Relaxed structures: Fddd Ag2SO4(011) on R3m BaTiO3(11-20)

1 cell of Ag2SO4(011) on 2 of BaTiO3(11-20), with [100] along [1-102]; the film is strained by −1.1% and −1.9% in the plane and +2.9% along its normal. The learned potential PET-MAD placed the film on the substrate, for up to three pairs of terminations. DFT then relaxed up to 6 Å on each side of the interface, with the rest of the substrate held and the rest of the film rigid, and the same atoms of each slab alone.

The interface (20 Ag, 14 Ba, 82 O, 10 S and 14 Ti atoms), relaxed in r2SCAN+rVV10:
140
Lattice="0.0153 5.6645 0 -8.0031 0 0 0 0 53.76" pbc="T T F"
O -6.028 4.232 7.38
O -2.026 4.232 7.38
Ba -4.006 5.642 8.412
Ba -0.004 5.642 8.412
O -4.043 2.667 8.555
O -0.041 2.667 8.555
Ti -5.999 3.031 8.635
Ti -1.997 3.031 8.635
O -6.046 1.244 9.895
O -2.044 1.244 9.895
O -6.033 4.158 10.046
O -2.031 4.158 10.046
Ti -5.945 0.079 11.353
Ti -1.943 0.079 11.353
Ba -3.997 2.823 11.41
Ba 0.005 2.823 11.41
O -4.062 5.612 11.357
O -0.061 5.612 11.357
O -6.042 1.338 12.774
O -2.04 1.338 12.774
O -6.034 4.17 12.81
O -2.033 4.17 12.81
O -4.062 2.771 14.205
O -0.06 2.771 14.205
Ti -5.956 2.886 14.205
Ti -1.955 2.886 14.205
Ba -3.989 5.661 14.205
Ba 0.013 5.661 14.205
O -6.042 1.338 15.636
O -2.04 1.338 15.636
O -6.034 4.17 15.601
O -2.033 4.17 15.601
Ti -5.964 0.054 17.032
Ti -1.962 0.054 17.032
Ba -3.997 2.829 17.032
Ba 0.005 2.829 17.032
O -4.054 5.604 17.032
O -0.053 5.604 17.032
O -6.042 1.338 18.428
O -2.04 1.338 18.428
O -6.034 4.17 18.463
O -2.033 4.17 18.463
O -4.062 2.771 19.859
O -0.06 2.771 19.859
Ti -5.956 2.886 19.859
Ti -1.955 2.886 19.859
Ba -3.989 5.661 19.859
Ba 0.013 5.661 19.859
O -6.034 4.166 21.244
O -2.032 4.166 21.241
O -6.039 1.341 21.307
O -2.043 1.344 21.309
Ti -5.94 0.061 22.693
Ti -1.963 0.062 22.697
Ba -3.997 2.823 22.69
Ba 0.001 2.828 22.658
O -4.055 5.601 22.689
O -0.062 5.611 22.7
O -6.026 1.273 24.129
O -2.06 1.268 24.139
O -6.028 4.166 24.066
O -2.034 4.16 24.065
O -0.044 2.73 25.413
Ba -0.004 0.054 25.486
O -4.053 2.737 25.503
Ti -6.018 2.965 25.458
Ti -1.957 2.974 25.474
Ba -3.998 0.034 25.627
O -6.118 4.115 26.792
O -2.011 4.17 26.783
O -6.107 1.232 27.263
O -1.938 1.367 27.257
Ag -4.111 3.432 27.91
Ag -0.098 4.228 28.08
O -4.327 0.169 28.483
S -5.642 0.841 28.618
S -1.613 1.493 28.702
O -0.27 2.087 28.864
O -6.57 5.613 29.325
O -1.56 0.153 29.351
O -2.613 2.324 29.412
O -5.456 2.065 29.462
Ag -3.297 4.614 30.352
Ag -7.176 3.341 30.533
Ag -7.944 0.554 31.244
Ag -3.946 1.715 31.289
O -5.249 3.883 31.714
O -1.289 4.181 31.721
O -7.95 2.497 32.81
O -3.989 5.602 32.809
S -1.174 3.326 32.933
S -5.189 4.739 32.929
O -2.376 2.466 33.053
O -6.416 5.568 33.054
O -5.059 3.895 34.145
O -1.076 4.175 34.148
Ag -2.361 0.521 34.454
Ag -6.346 1.868 34.455
Ag -3.17 3.362 35.479
Ag -7.162 4.715 35.478
O -0.439 1.06 35.784
O -4.457 1.338 35.787
O -7.143 2.77 36.879
O -3.086 5.33 36.881
S -4.328 0.494 37.004
S -0.34 1.907 37
O -1.567 2.735 37.125
O -5.514 5.298 37.124
O -0.21 1.062 38.216
O -4.231 1.343 38.218
Ag -5.5 3.353 38.525
Ag -1.481 4.7 38.526
Ag -6.324 0.53 39.549
Ag -2.313 1.882 39.549
O -3.578 3.892 39.855
O -7.596 4.17 39.858
O -2.279 5.602 40.95
O -6.24 2.497 40.952
S -7.467 3.326 41.074
S -3.479 4.739 41.071
O -0.665 2.466 41.195
O -4.705 5.568 41.196
O -3.357 3.893 42.287
O -7.367 4.175 42.292
Ag -0.732 0.49 42.661
Ag -4.721 1.903 42.665
Ag -1.47 3.239 43.612
Ag -5.473 4.83 43.614
O -6.863 1.166 43.975
O -2.862 1.256 43.973
O -1.505 5.222 45.046
O -5.512 2.857 45.056
S -2.697 0.445 45.222
S -6.693 1.973 45.226
O -7.913 2.82 45.399
O -3.904 5.267 45.394
Ag -3.302 3.271 46.054
Ag -7.303 4.816 46.055
O -6.5 1.11 46.4
O -2.498 1.304 46.397

The strained slab of Fddd Ag2SO4(011) alone (20 Ag, 40 O and 10 S atoms), relaxed in r2SCAN+rVV10:
70
Lattice="0.0153 5.6645 0 -8.0031 0 0 0 0 32" pbc="T T F"
O -2.182 1.161 6.614
O -6.18 1.328 6.612
Ag -5.335 3.292 6.936
Ag -1.335 4.855 6.936
O -0.76 2.851 7.634
O -4.75 5.296 7.63
S -5.983 0.482 7.799
S -1.978 2.001 7.804
O -3.162 2.874 8.007
O -7.154 5.272 7.989
O -1.796 1.167 9.036
O -5.806 1.308 9.037
Ag -7.185 3.295 9.386
Ag -3.182 4.864 9.389
Ag -7.953 0.555 10.36
Ag -3.942 1.945 10.361
O -5.29 3.938 10.707
O -1.294 4.214 10.711
O -7.95 2.542 11.809
O -3.989 5.646 11.808
S -1.174 3.371 11.932
S -5.189 4.783 11.928
O -2.376 2.51 12.053
O -6.416 5.612 12.053
O -5.059 3.939 13.144
O -1.076 4.22 13.147
Ag -2.361 0.565 13.453
Ag -6.346 1.912 13.454
Ag -3.17 3.406 14.478
Ag -7.162 4.759 14.477
O -0.439 1.104 14.783
O -4.457 1.382 14.786
O -7.143 2.814 15.878
O -3.086 5.374 15.88
S -4.328 0.538 16.003
S -0.34 1.951 15.999
O -1.567 2.78 16.124
O -5.514 5.342 16.123
O -0.209 1.106 17.215
O -4.23 1.387 17.218
Ag -5.5 3.397 17.524
Ag -1.481 4.744 17.525
Ag -6.324 0.574 18.549
Ag -2.313 1.927 18.548
O -3.578 3.937 18.854
O -7.596 4.215 18.857
O -2.279 5.646 19.949
O -6.24 2.542 19.951
S -7.467 3.371 20.073
S -3.479 4.783 20.07
O -0.665 2.51 20.194
O -4.705 5.612 20.195
O -3.357 3.937 21.287
O -7.367 4.219 21.291
Ag -0.732 0.534 21.66
Ag -4.721 1.947 21.664
Ag -1.47 3.283 22.611
Ag -5.473 4.874 22.613
O -6.863 1.21 22.974
O -2.862 1.3 22.973
O -1.504 5.266 24.045
O -5.512 2.901 24.055
S -2.697 0.489 24.221
S -6.693 2.017 24.225
O -7.913 2.864 24.398
O -3.904 5.311 24.393
Ag -3.301 3.315 25.054
Ag -7.303 4.86 25.055
O -6.5 1.154 25.399
O -2.498 1.349 25.396
